Relaxed structures: I4/mmm Ca4As2O(103) on F-43m AlAs(110)

3 cells of Ca4As2O(103) on 6 of AlAs(110), with [3-3-1] along [1-1-4]; the film is strained by +2.1% and −4.3% in the plane and +1.1% along its normal. The learned potential PET-MAD placed the film on the substrate, for up to three pairs of terminations. DFT then relaxed up to 6 Å on each side of the interface, with the rest of the substrate held and the rest of the film rigid, and the same atoms of each slab alone.

The interface (54 Al, 96 As, 84 Ca and 21 O atoms), relaxed in r2SCAN+rVV10:
255
Lattice="4.0073 11.3344 0 -12.0219 0 0 0 0 56" pbc="T T F"
As -10.022 4.08 7.335
As -6.015 4.08 7.335
As -2.008 4.08 7.335
As -6.015 9.747 7.335
As -2.008 9.747 7.335
As 2 9.747 7.335
Al -8.018 5.238 8.015
Al -4.011 5.238 8.015
Al -0.003 5.238 8.015
Al -8.018 10.906 8.015
Al -4.011 10.906 8.015
Al -0.003 10.906 8.015
Al -10.018 2.849 9.457
Al -6.01 2.849 9.457
Al -2.003 2.849 9.457
Al -6.01 8.516 9.457
Al -2.003 8.516 9.457
Al 2.004 8.516 9.457
As -8.015 1.425 9.571
As -4.008 1.425 9.571
As -0.001 1.425 9.571
As -8.015 7.093 9.571
As -4.008 7.093 9.571
As -0.001 7.093 9.571
As -10.017 4.222 11.534
As -6.01 4.222 11.534
As -2.003 4.222 11.534
As -6.01 9.889 11.534
As -2.003 9.889 11.534
As 2.005 9.889 11.534
Al -8.013 5.653 11.574
Al -4.006 5.653 11.574
Al 0.002 5.653 11.574
Al -8.013 11.32 11.574
Al -4.006 11.32 11.574
Al 0.001 11.32 11.574
As -8.015 1.417 13.556
As -4.007 1.417 13.556
As 0 1.417 13.556
Al -10.018 2.834 13.556
Al -6.011 2.834 13.556
Al -2.004 2.834 13.556
As -8.015 7.084 13.556
As -4.007 7.084 13.556
As 0 7.084 13.556
Al -6.011 8.501 13.556
Al -2.004 8.501 13.556
Al 2.004 8.501 13.556
Al -8.015 0 15.56
Al -4.007 0 15.56
Al 0 0 15.56
As -10.018 4.25 15.56
As -6.011 4.25 15.56
As -2.004 4.25 15.56
Al -8.015 5.667 15.56
Al -4.007 5.667 15.56
Al 0 5.667 15.56
As -6.011 9.918 15.56
As -2.004 9.918 15.56
As 2.004 9.918 15.56
As -8.015 1.417 17.564
As -4.007 1.417 17.564
As 0 1.417 17.564
Al -10.018 2.834 17.564
Al -6.011 2.834 17.564
Al -2.004 2.834 17.564
As -8.015 7.084 17.564
As -4.007 7.084 17.564
As 0 7.084 17.564
Al -6.011 8.501 17.564
Al -2.004 8.501 17.564
Al 2.004 8.501 17.564
As -6.028 4.244 19.526
Al 0.011 5.65 19.545
As 2.058 9.905 19.54
Al -4.061 11.279 19.512
Al 0.035 11.264 19.499
Al 0.005 0.066 19.622
As -9.987 4.259 19.588
As -2.011 4.253 19.612
Al -7.995 5.697 19.58
Al -4.028 5.657 19.556
As -6.058 9.896 19.61
As -2.024 9.893 19.579
As -3.954 1.377 21.415
Al -6.018 2.628 21.355
As -8.1 1.357 21.517
As 0.045 7.156 21.503
As -0.01 1.527 21.637
As -4.093 7.043 21.578
As -7.96 7.064 21.634
Al -2.051 8.413 21.559
Al 2.102 8.518 21.56
Al -10.035 2.924 21.659
Al -2.042 2.916 21.711
Al -6.031 8.572 21.71
Al -3.996 10.882 23.117
Al -0.008 5.487 23.209
As 2.133 10.171 23.34
Al -4.388 5.437 23.421
Al -0.093 11.309 23.385
As -6.064 3.652 23.462
Al -7.626 5.507 23.514
As -2.01 9.662 23.638
Al 0.101 0.395 23.844
As -9.974 4.259 23.781
As -2.088 4.333 23.833
As -6.059 9.961 23.871
As 1.981 8.64 25.177
As -5.853 6.304 25.257
As -4.133 1.205 25.366
Ca -6.849 2.081 25.951
Ca -9.905 5.956 26.167
Ca -0.575 9.631 26.236
Ca -0.256 3.613 26.265
Ca -4.038 3.942 26.343
Ca -3.582 8.008 26.268
Ca -7.348 8.374 26.29
Ca -1.732 0.155 26.459
Ca -9.866 0.396 26.544
As -0.416 6.747 27.505
As -9.571 3.168 27.617
As -3.187 10.768 27.572
O -5.839 3.053 27.761
Ca -7.091 5.001 27.774
O -8.594 6.79 27.836
Ca -4.664 1.022 28.099
Ca 1.905 8.542 28.127
O 0.573 10.39 28.127
As -2.083 2.745 28.396
As -7.567 10.398 28.421
As -4.686 6.64 28.55
Ca -7.602 1.933 29.655
Ca 0.61 1.959 29.749
Ca -4.787 3.812 29.692
Ca 1.897 5.505 29.683
Ca -2.014 5.72 29.694
Ca -7.437 7.544 29.688
Ca -0.879 9.398 29.734
Ca -4.685 9.492 29.768
Ca 1.848 11.308 29.77
As -4.708 0.995 31.078
As -7.38 4.773 31.078
As 1.97 8.551 31.078
O -0.936 0.828 31.433
Ca -2.271 2.719 31.431
O -3.608 4.606 31.433
Ca -4.942 6.497 31.431
O -6.279 8.384 31.433
Ca -7.614 10.275 31.431
As -9.181 0.663 31.786
As 0.169 4.442 31.786
As -2.502 8.22 31.786
Ca 0.238 1.659 33.145
Ca -9.071 3.587 33.121
Ca -2.433 5.437 33.145
Ca 0.279 7.365 33.121
Ca -5.105 9.216 33.145
Ca -2.392 11.143 33.121
Ca -5.145 3.508 33.172
Ca -7.817 7.286 33.172
Ca 1.533 11.064 33.172
As -2.362 2.654 34.507
As -5.033 6.433 34.507
As -7.705 10.211 34.507
Ca -9.275 0.6 34.861
O -10.611 2.487 34.862
Ca 0.076 4.378 34.861
O -1.261 6.265 34.862
Ca -2.596 8.156 34.861
O -3.933 10.043 34.862
As -6.835 2.323 35.216
As -9.506 6.101 35.216
As -0.156 9.879 35.216
Ca -0.127 1.389 36.601
Ca -4.053 1.468 36.551
Ca -9.437 3.319 36.575
Ca -6.725 5.246 36.551
Ca -2.799 5.167 36.601
Ca -0.087 7.097 36.575
Ca -5.47 8.945 36.601
Ca 2.626 9.024 36.551
Ca -2.758 10.875 36.575
As -9.366 0.535 37.937
As -0.015 4.314 37.937
As -2.687 8.092 37.937
O -5.593 0.368 38.292
Ca -6.928 2.259 38.291
O -8.265 4.146 38.292
Ca -9.6 6.037 38.291
O 1.085 7.925 38.292
Ca -0.249 9.815 38.291
As -1.817 0.204 38.646
As -4.488 3.982 38.646
As -7.16 7.76 38.646
Ca -4.419 1.2 40.005
Ca -9.802 3.048 40.031
Ca -1.706 3.127 39.981
Ca -7.09 4.978 40.005
Ca -0.452 6.826 40.031
Ca -4.378 6.905 39.981
Ca 2.26 8.756 40.005
Ca -3.124 10.604 40.031
Ca -7.05 10.683 39.981
As -7.019 2.195 41.367
As -9.69 5.973 41.367
As -0.34 9.751 41.367
Ca -1.91 0.14 41.721
O -3.247 2.028 41.722
Ca -4.581 3.918 41.721
O -5.918 5.806 41.722
Ca -7.253 7.697 41.721
O -8.59 9.584 41.722
As 0.53 1.863 42.076
As -2.141 5.641 42.076
As -4.813 9.42 42.076
Ca -8.71 1.008 43.411
Ca -2.072 2.859 43.435
Ca 0.64 4.786 43.411
Ca -4.744 6.637 43.435
Ca -2.031 8.565 43.411
Ca -7.415 10.415 43.435
Ca -4.784 0.929 43.461
Ca -7.456 4.707 43.461
Ca 1.894 8.486 43.461
As -2.003 0.07 44.809
As -4.675 3.849 44.809
As -7.346 7.627 44.809
Ca 0.474 1.829 45.12
O -0.868 3.713 45.105
Ca -2.198 5.607 45.12
O -3.539 7.491 45.105
Ca -4.869 9.385 45.12
O -6.211 11.269 45.105
As -9.137 3.535 45.5
As 0.214 7.313 45.5
As -2.458 11.091 45.5
Ca -6.592 2.498 46.541
Ca -9.264 6.276 46.541
Ca 0.086 10.055 46.541
Ca -2.365 2.659 46.846
Ca -5.037 6.437 46.846
Ca -7.708 10.215 46.846
Ca -9.177 0.67 47.028
Ca 0.174 4.449 47.028
Ca -2.498 8.227 47.028
As 0.227 1.653 48.045
As -2.444 5.431 48.045
As -5.116 9.209 48.045
O -7.662 1.746 48.34
O 1.688 5.524 48.34
O -0.983 9.302 48.34
Ca -9.393 3.352 48.693
Ca -0.043 7.131 48.693
Ca -2.715 10.909 48.693

The strained slab of I4/mmm Ca4As2O(103) alone (42 As, 84 Ca and 21 O atoms), relaxed in r2SCAN+rVV10:
147
Lattice="4.0073 11.3344 0 -12.0219 0 0 0 0 38.4" pbc="T T F"
As -4.092 1.438 7.434
As -6.764 5.216 7.434
As 2.586 8.995 7.434
Ca -6.837 2.331 8.068
Ca -9.508 6.109 8.068
Ca -0.158 9.887 8.068
Ca -1.665 0.321 8.667
Ca -4.336 4.099 8.666
Ca -7.008 7.878 8.667
Ca -9.7 0.307 9.093
Ca -0.35 4.085 9.093
Ca -3.021 7.863 9.093
As -9.764 3.096 9.797
As -0.413 6.874 9.797
As -3.085 10.652 9.797
Ca -4.646 1.046 10.215
Ca -7.318 4.824 10.215
Ca 2.032 8.602 10.214
O -6.005 2.919 10.256
O -8.676 6.698 10.256
O 0.674 10.476 10.256
As -2.147 2.813 10.756
As -4.819 6.591 10.756
As -7.49 10.369 10.756
Ca -7.489 1.868 11.907
Ca 1.86 5.647 11.907
Ca -0.811 9.425 11.907
Ca -4.819 3.759 12.006
Ca -7.49 7.536 12.006
Ca 1.86 11.314 12.006
Ca 0.628 1.942 12.085
Ca -2.043 5.72 12.086
Ca -4.715 9.498 12.085
As -4.713 0.999 13.356
As -7.384 4.777 13.356
As 1.966 8.555 13.356
O -0.941 0.832 13.711
Ca -2.276 2.723 13.71
O -3.612 4.61 13.711
Ca -4.947 6.501 13.71
O -6.284 8.388 13.711
Ca -7.619 10.279 13.71
As -9.186 0.667 14.065
As 0.164 4.446 14.065
As -2.507 8.224 14.065
Ca 0.234 1.663 15.424
Ca -5.15 3.512 15.45
Ca -9.076 3.591 15.399
Ca -2.438 5.441 15.424
Ca -7.821 7.29 15.45
Ca 0.274 7.369 15.399
Ca -5.109 9.22 15.424
Ca -2.397 11.147 15.399
Ca 1.529 11.068 15.45
As -2.366 2.658 16.785
As -5.038 6.436 16.785
As -7.709 10.215 16.785
Ca -9.279 0.604 17.139
O -10.616 2.491 17.141
Ca 0.071 4.382 17.139
O -1.266 6.269 17.141
Ca -2.6 8.16 17.139
O -3.937 10.047 17.141
As -6.839 2.327 17.494
As -9.511 6.105 17.494
As -0.16 9.883 17.494
Ca -4.058 1.472 18.829
Ca -6.729 5.25 18.829
Ca 2.621 9.028 18.829
Ca -0.132 1.393 18.88
Ca -9.442 3.322 18.853
Ca -2.803 5.171 18.88
Ca -0.091 7.101 18.853
Ca -5.475 8.949 18.88
Ca -2.763 10.879 18.853
As -9.37 0.539 20.215
As -0.02 4.318 20.215
As -2.691 8.096 20.215
O -5.598 0.372 20.57
Ca -6.933 2.263 20.569
O -8.269 4.151 20.57
Ca -9.604 6.041 20.569
O 1.081 7.929 20.57
Ca -0.254 9.819 20.569
As -1.821 0.208 20.924
As -4.493 3.986 20.924
As -7.164 7.764 20.924
Ca -4.424 1.204 22.283
Ca -9.807 3.052 22.309
Ca -1.711 3.131 22.259
Ca -7.095 4.982 22.283
Ca -0.457 6.83 22.309
Ca -4.383 6.909 22.259
Ca 2.255 8.76 22.283
Ca -3.128 10.608 22.309
Ca -7.054 10.687 22.259
As -7.024 2.199 23.645
As -9.695 5.977 23.645
As -0.345 9.755 23.645
Ca -1.915 0.144 23.999
O -3.251 2.032 24
Ca -4.586 3.922 23.999
O -5.923 5.81 24
Ca -7.258 7.701 23.999
O -8.594 9.588 24
As 0.525 1.867 24.354
As -2.146 5.645 24.354
As -4.818 9.424 24.354
Ca -4.789 0.933 25.739
Ca -8.715 1.012 25.689
Ca -2.077 2.863 25.713
Ca -7.46 4.711 25.739
Ca 0.635 4.79 25.689
Ca -4.748 6.641 25.713
Ca 1.89 8.49 25.739
Ca -2.036 8.569 25.689
Ca -7.42 10.419 25.713
As -2.008 0.074 27.087
As -4.679 3.853 27.087
As -7.351 7.631 27.087
Ca 0.469 1.833 27.399
O -0.872 3.717 27.383
Ca -2.203 5.611 27.399
O -3.544 7.495 27.383
Ca -4.874 9.389 27.399
O -6.215 11.273 27.383
As -9.141 3.539 27.778
As 0.209 7.317 27.778
As -2.462 11.095 27.778
Ca -6.597 2.502 28.819
Ca -9.268 6.28 28.819
Ca 0.082 10.059 28.819
Ca -2.37 2.663 29.124
Ca -5.041 6.441 29.124
Ca -7.713 10.219 29.124
Ca -9.181 0.674 29.306
Ca 0.169 4.452 29.306
Ca -2.503 8.231 29.306
As 0.223 1.657 30.324
As -2.449 5.435 30.324
As -5.12 9.213 30.324
O -7.667 1.75 30.618
O 1.684 5.528 30.618
O -0.988 9.306 30.618
Ca -9.398 3.356 30.971
Ca -0.048 7.135 30.971
Ca -2.719 10.913 30.971

The interface (54 Al, 96 As, 84 Ca and 21 O atoms), relaxed in r2SCAN+rVV10:
255
Lattice="4.0073 11.3344 0 -12.0219 0 0 0 0 56" pbc="T T F"
As -10.022 4.08 7.223
As -6.015 4.08 7.223
As -2.008 4.08 7.223
As -6.015 9.747 7.223
As -2.008 9.747 7.223
As 2 9.747 7.223
Al -8.018 5.238 7.902
Al -4.011 5.238 7.902
Al -0.003 5.238 7.902
Al -8.018 10.906 7.902
Al -4.011 10.906 7.902
Al -0.003 10.906 7.902
Al -10.018 2.849 9.344
Al -6.01 2.849 9.344
Al -2.003 2.849 9.344
Al -6.01 8.516 9.344
Al -2.003 8.516 9.344
Al 2.004 8.516 9.344
As -8.015 1.425 9.458
As -4.008 1.425 9.458
As -0.001 1.425 9.458
As -8.015 7.093 9.458
As -4.008 7.093 9.458
As -0.001 7.093 9.458
As -10.017 4.222 11.421
As -6.01 4.222 11.421
As -2.003 4.222 11.421
As -6.01 9.889 11.421
As -2.003 9.889 11.421
As 2.005 9.889 11.421
Al -8.013 5.653 11.461
Al -4.006 5.653 11.461
Al 0.002 5.653 11.461
Al -8.013 11.32 11.461
Al -4.006 11.32 11.461
Al 0.001 11.32 11.461
As -8.015 1.417 13.443
As -4.007 1.417 13.443
As 0 1.417 13.443
Al -10.018 2.834 13.443
Al -6.011 2.834 13.443
Al -2.004 2.834 13.443
As -8.015 7.084 13.443
As -4.007 7.084 13.443
As 0 7.084 13.443
Al -6.011 8.501 13.443
Al -2.004 8.501 13.443
Al 2.004 8.501 13.443
Al -8.015 0 15.447
Al -4.007 0 15.447
Al 0 0 15.447
As -10.018 4.25 15.447
As -6.011 4.25 15.447
As -2.004 4.25 15.447
Al -8.015 5.667 15.447
Al -4.007 5.667 15.447
Al 0 5.667 15.447
As -6.011 9.918 15.447
As -2.004 9.918 15.447
As 2.004 9.918 15.447
As -8.015 1.417 17.451
As -4.007 1.417 17.451
As 0 1.417 17.451
Al -10.018 2.834 17.451
Al -6.011 2.834 17.451
Al -2.004 2.834 17.451
As -8.015 7.084 17.451
As -4.007 7.084 17.451
As 0 7.084 17.451
Al -6.011 8.501 17.451
Al -2.004 8.501 17.451
Al 2.004 8.501 17.451
As -10.05 4.316 19.403
As -6.05 4.285 19.413
Al -4.023 5.654 19.438
As -1.975 9.909 19.38
Al -4.005 11.299 19.377
Al 0.052 11.294 19.432
Al -12.011 0.022 19.525
As -2.008 4.243 19.5
Al -8.038 5.729 19.509
Al -0.035 5.697 19.496
As -6.003 9.885 19.518
As 2.034 9.866 19.513
As -8.067 1.544 21.249
Al -5.941 2.8 21.346
Al -1.989 8.444 21.322
As -3.955 1.422 21.37
Al -10.078 2.908 21.381
Al -1.971 2.821 21.541
As -4.02 7.063 21.482
As 0.016 1.387 21.595
As -8.03 7.128 21.574
Al -6.048 8.529 21.624
Al 1.933 8.486 21.585
As -0.024 6.978 21.654
Al -4.331 10.944 22.569
Al -3.925 5.155 22.983
As -2.159 10.079 23.057
As -5.92 3.973 23.437
As -9.751 4.24 23.378
Al -4.32 0.287 23.502
Al -7.708 5.604 23.49
As 1.718 10.107 23.479
Al 0.1 5.264 23.597
As -6.112 9.859 23.742
Al -0.183 0.011 23.792
As -1.981 3.959 23.779
Ca -1.04 7.88 24.67
Ca -10.647 2.212 25.034
O 0.018 5.938 25.226
Ca -3.54 10.765 25.53
As -4.801 1.285 25.655
As 1.726 9.126 25.709
O -8.879 1.243 25.77
As -7.159 5.989 25.795
Ca -7.452 2.891 25.994
O -2.447 8.862 25.965
Ca 1.955 6.295 26.417
Ca -2.021 0.672 26.773
Ca -4.785 4.384 26.878
Ca -7.475 8.506 26.992
Ca -0.832 9.974 27.013
Ca -0.847 4.77 27.053
Ca -9.787 0.785 27.716
Ca -3.331 8.138 27.727
As -10.285 3.623 28.066
O -6.288 3.407 28.321
Ca -5.096 1.43 28.508
Ca -7.764 5.207 28.512
O -9.084 7.137 28.557
As -0.72 7.264 28.551
As -3.371 10.955 28.633
Ca 1.631 8.984 28.678
O 0.262 10.848 28.738
As -2.586 3.209 28.905
As -7.951 10.756 29.023
As -5.369 6.908 29.116
Ca 1.393 6.011 30.247
Ca -2.539 0.421 30.315
Ca 0.161 2.407 30.328
Ca -5.214 4.17 30.261
Ca -7.918 7.878 30.352
Ca -7.842 2.185 30.475
Ca -2.426 6.046 30.498
Ca -5.15 9.797 30.517
Ca -1.183 9.811 30.462
As -5.152 1.359 31.717
As -7.823 5.137 31.717
As 1.527 8.915 31.717
O -1.38 1.192 32.072
Ca -2.714 3.082 32.071
O -4.051 4.97 32.072
Ca -5.386 6.861 32.071
O -6.723 8.748 32.072
Ca -8.057 10.639 32.071
As -9.625 1.027 32.426
As -0.274 4.805 32.426
As -2.946 8.583 32.426
Ca -2.917 0.093 33.811
Ca -6.843 0.172 33.761
Ca -0.205 2.023 33.785
Ca -5.589 3.871 33.811
Ca -9.515 3.95 33.761
Ca -2.877 5.801 33.785
Ca -8.26 7.649 33.811
Ca -0.164 7.728 33.761
Ca -5.548 9.579 33.785
As -2.805 3.018 35.147
As -5.477 6.796 35.147
As -8.148 10.574 35.147
Ca -9.718 0.964 35.501
O 0.967 2.851 35.502
Ca -0.368 4.742 35.501
O -1.705 6.629 35.502
Ca -3.039 8.52 35.501
O -4.376 10.407 35.502
As -7.278 2.687 35.856
As 2.072 6.465 35.856
As -0.599 10.243 35.856
Ca -4.497 1.832 37.191
Ca -0.571 1.753 37.241
Ca -9.881 3.682 37.215
Ca -3.242 5.531 37.241
Ca -7.168 5.61 37.191
Ca -0.53 7.46 37.215
Ca -5.914 9.309 37.241
Ca 2.182 9.388 37.191
Ca -3.202 11.239 37.215
As -9.809 0.899 38.577
As -0.459 4.677 38.577
As -3.13 8.456 38.577
O -6.037 0.732 38.932
Ca -7.372 2.623 38.93
O -8.708 4.51 38.932
Ca 1.979 6.401 38.93
O 0.642 8.288 38.932
Ca -0.693 10.179 38.93
As -2.26 0.568 39.285
As -4.932 4.346 39.285
As -7.603 8.124 39.285
Ca -4.862 1.563 40.644
Ca -2.15 3.491 40.62
Ca -7.534 5.342 40.644
Ca -4.822 7.269 40.62
Ca 1.816 9.12 40.644
Ca -7.493 11.047 40.62
Ca -10.246 3.412 40.671
Ca -0.896 7.19 40.671
Ca -3.567 10.968 40.671
As -7.462 2.559 42.006
As 1.888 6.337 42.006
As -0.784 10.115 42.006
Ca -2.353 0.504 42.36
O -3.69 2.391 42.361
Ca -5.025 4.282 42.36
O -6.362 6.17 42.361
Ca -7.696 8.06 42.36
O 2.989 9.948 42.361
As 0.087 2.227 42.715
As -2.585 6.005 42.715
As -5.257 9.783 42.715
Ca -5.253 1.286 43.978
Ca -7.925 5.064 43.978
Ca 1.426 8.842 43.978
Ca -9.167 1.347 44.144
Ca -2.477 3.248 44.051
Ca 0.184 5.125 44.144
Ca -5.149 7.026 44.051
Ca -2.488 8.903 44.144
Ca -7.82 10.804 44.051
As -2.472 0.418 45.31
As -5.144 4.196 45.31
As -7.816 7.974 45.31
O -10.646 0.304 45.812
Ca 0.022 2.18 45.838
O -1.296 4.082 45.812
Ca -2.65 5.958 45.838
O -3.967 7.86 45.812
Ca -5.321 9.736 45.838
As -6.894 0.129 46.267
As -9.565 3.907 46.267
As -0.215 7.685 46.267
Ca -6.954 2.919 46.963
Ca -9.626 6.697 46.963
Ca -0.275 10.475 46.963
Ca -2.963 2.907 47.39
Ca -5.634 6.686 47.39
Ca -8.306 10.464 47.39
Ca -9.803 0.901 47.978
Ca -0.453 4.679 47.978
Ca -3.124 8.457 47.978
As -0.526 1.791 48.635
As -3.198 5.569 48.635
As -5.869 9.347 48.635

The strained slab of I4/mmm Ca4As2O(103) alone (42 As, 84 Ca and 21 O atoms), relaxed in r2SCAN+rVV10:
147
Lattice="4.0073 11.3344 0 -12.0219 0 0 0 0 38.4" pbc="T T F"
Ca -9.958 3.66 7.441
Ca -0.608 7.438 7.442
Ca -3.279 11.216 7.442
O -9.004 1.504 7.796
O 0.346 5.282 7.796
O -2.326 9.06 7.797
As -4.861 1.597 8.059
As -7.532 5.376 8.059
As 1.817 9.154 8.059
Ca -7.462 2.592 9.047
Ca 1.888 6.37 9.048
Ca -0.784 10.148 9.048
Ca -2.265 0.6 9.294
Ca -4.937 4.378 9.296
Ca -7.608 8.157 9.294
Ca -10.053 0.761 9.615
Ca -0.703 4.538 9.614
Ca -3.375 8.316 9.615
As -10.187 3.5 10.638
As -0.837 7.278 10.637
As -3.508 11.056 10.638
Ca -5.099 1.43 10.97
O -6.433 3.32 10.995
Ca -7.77 5.208 10.97
O -9.105 7.097 10.995
Ca 1.58 8.986 10.97
O 0.245 10.875 10.996
As -2.623 3.18 11.315
As -5.294 6.958 11.315
As -7.966 10.736 11.314
Ca -2.568 0.385 12.685
Ca -7.94 2.254 12.663
Ca 0.171 2.322 12.721
Ca -5.24 4.163 12.685
Ca 1.411 6.032 12.663
Ca -2.5 6.1 12.721
Ca -7.911 7.942 12.685
Ca -1.261 9.811 12.663
Ca -5.172 9.878 12.721
As -5.153 1.391 14.04
As -7.825 5.169 14.04
As 1.526 8.947 14.04
O -1.381 1.223 14.395
Ca -2.716 3.114 14.394
O -4.053 5.001 14.395
Ca -5.387 6.892 14.394
O -6.724 8.78 14.395
Ca -8.059 10.67 14.394
As -9.626 1.059 14.748
As -0.276 4.837 14.748
As -2.947 8.615 14.748
Ca -2.919 0.125 16.134
Ca -6.845 0.204 16.084
Ca -0.207 2.055 16.108
Ca -5.59 3.903 16.134
Ca -9.516 3.982 16.084
Ca -2.878 5.833 16.108
Ca -8.262 7.681 16.134
Ca -0.166 7.76 16.084
Ca -5.55 9.611 16.108
As -2.807 3.05 17.47
As -5.478 6.828 17.47
As -8.15 10.606 17.47
Ca -9.719 0.995 17.823
O 0.966 2.883 17.825
Ca -0.369 4.773 17.823
O -1.706 6.661 17.825
Ca -3.041 8.552 17.823
O -4.377 10.439 17.825
As -7.28 2.718 18.178
As 2.071 6.496 18.178
As -0.601 10.274 18.178
Ca -4.498 1.863 19.513
Ca -9.882 3.714 19.537
Ca -7.169 5.641 19.513
Ca -0.531 7.492 19.537
Ca 2.181 9.419 19.513
Ca -3.203 11.27 19.537
Ca -0.572 1.784 19.564
Ca -3.244 5.562 19.564
Ca -5.915 9.341 19.564
As -9.81 0.931 20.899
As -0.46 4.709 20.899
As -3.131 8.487 20.899
O -6.038 0.764 21.254
Ca -7.373 2.655 21.253
O -8.71 4.542 21.254
Ca 1.977 6.433 21.253
O 0.641 8.32 21.254
Ca -0.694 10.211 21.253
As -2.261 0.599 21.608
As -4.933 4.378 21.608
As -7.604 8.156 21.608
Ca -2.151 3.522 22.943
Ca -4.823 7.301 22.943
Ca -7.494 11.079 22.943
Ca -4.864 1.595 22.967
Ca -10.247 3.443 22.993
Ca -7.535 5.373 22.967
Ca -0.897 7.222 22.993
Ca 1.815 9.151 22.967
Ca -3.568 11 22.993
As -7.464 2.59 24.329
As 1.887 6.368 24.329
As -0.785 10.146 24.329
Ca -2.355 0.536 24.683
O -3.692 2.423 24.684
Ca -5.026 4.314 24.683
O -6.363 6.201 24.684
Ca -7.698 8.092 24.683
O 2.987 9.979 24.684
As 0.085 2.259 25.038
As -2.586 6.037 25.038
As -5.258 9.815 25.038
Ca -5.254 1.318 26.301
Ca -7.926 5.096 26.301
Ca 1.425 8.874 26.301
Ca -2.478 3.28 26.374
Ca -5.15 7.058 26.374
Ca -7.822 10.836 26.374
Ca -9.168 1.378 26.467
Ca 0.182 5.156 26.467
Ca -2.489 8.935 26.467
As -2.474 0.45 27.633
As -5.145 4.228 27.633
As -7.817 8.006 27.633
O -10.648 0.336 28.135
O -1.297 4.114 28.135
O -3.969 7.892 28.135
Ca 0.021 2.212 28.161
Ca -2.651 5.99 28.161
Ca -5.322 9.768 28.161
As -6.895 0.161 28.59
As -9.567 3.939 28.59
As -0.216 7.717 28.59
Ca -6.955 2.951 29.286
Ca -9.627 6.729 29.286
Ca -0.277 10.507 29.286
Ca -2.964 2.939 29.713
Ca -5.636 6.717 29.713
Ca -8.307 10.495 29.713
Ca -9.804 0.932 30.301
Ca -0.454 4.71 30.301
Ca -3.125 8.489 30.301
As -0.527 1.822 30.957
As -3.199 5.6 30.957
As -5.87 9.378 30.957
